Relaxed surfaces of CaBaN4Be4 (P4/nbm)

Miller indices refer to the conventional cell with roughly a = 5.6 Å, c = 7.4 Å. A slab's termination, or an adsorbate's site, needn't be the most stable one. Unless it was free, the lattice is the bulk crystal's, which may come from another functional.

A (001) slab (4 Ba, 16 Be, 4 Ca and 16 N atoms), relaxed in r2SCAN:
40
Lattice="5.5921 0 0 0 5.5921 0 0 0 31.0021" pbc="T T F"
Ba 2.796 2.796 8.28
Be 2.04 0.667 10.012
N 3.703 0.971 10.027
N 0.971 1.889 10.027
Be 4.925 2.04 10.012
Be 0.667 3.552 10.012
N 4.622 3.703 10.027
N 1.889 4.622 10.027
Be 3.552 4.925 10.012
Ca 0 0 11.68
Ca 2.796 2.796 11.725
Be 3.507 0.708 13.349
Be 0.708 2.085 13.349
Be 4.884 3.507 13.349
Be 2.085 4.884 13.349
N 1.856 0.939 13.367
N 4.653 1.856 13.367
N 0.939 3.736 13.367
N 3.736 4.653 13.367
Ba 0 0 15.497
Ba 2.796 2.796 15.505
N 3.735 0.94 17.635
N 0.94 1.857 17.635
N 4.652 3.735 17.635
N 1.857 4.652 17.635
Be 2.088 0.711 17.653
Be 4.881 2.088 17.653
Be 0.711 3.504 17.653
Be 3.504 4.881 17.653
Ca 0 0 19.277
Ca 2.796 2.796 19.322
Be 3.463 0.756 20.99
N 1.825 0.907 20.975
N 4.685 1.825 20.975
Be 0.756 2.129 20.99
Be 4.836 3.463 20.99
N 0.907 3.767 20.975
N 3.767 4.685 20.975
Be 2.129 4.836 20.99
Ba 0 0 22.722

A (001) slab (4 Ba, 16 Be, 4 Ca and 16 N atoms), relaxed in r2SCAN with the first 12 atoms held:
40
Lattice="5.5921 0 0 0 5.5921 0 0 0 28.8686" pbc="T T F"
Ca 0 0 11.701
Ca 2.796 2.796 11.701
Be 3.506 0.71 13.35
N 1.857 0.939 13.368
N 4.653 1.857 13.368
Be 0.71 2.086 13.35
Be 4.882 3.506 13.35
N 0.939 3.735 13.368
N 3.735 4.653 13.368
Be 2.086 4.882 13.35
Ba 0 0 15.501
Ba 2.796 2.796 15.501
Ba 0 0 7.93
Ba 2.796 2.796 7.93
Be 2.089 0.707 9.945
N 3.743 0.947 9.895
N 0.947 1.849 9.895
Be 4.885 2.089 9.945
Be 0.707 3.503 9.945
N 4.645 3.743 9.895
N 1.849 4.645 9.895
Be 3.503 4.885 9.945
N 3.736 0.94 17.489
N 0.94 1.857 17.489
N 4.653 3.736 17.489
N 1.857 4.653 17.489
Be 2.084 0.712 17.577
Be 4.88 2.084 17.577
Be 0.712 3.508 17.577
Be 3.508 4.88 17.577
Ca 0 0 19.353
Ca 2.796 2.796 19.353
N 1.867 0.93 20.739
N 4.663 1.867 20.739
N 0.93 3.726 20.739
N 3.726 4.663 20.739
Be 3.517 0.721 20.952
Be 0.721 2.075 20.952
Be 4.871 3.517 20.952
Be 2.075 4.871 20.952
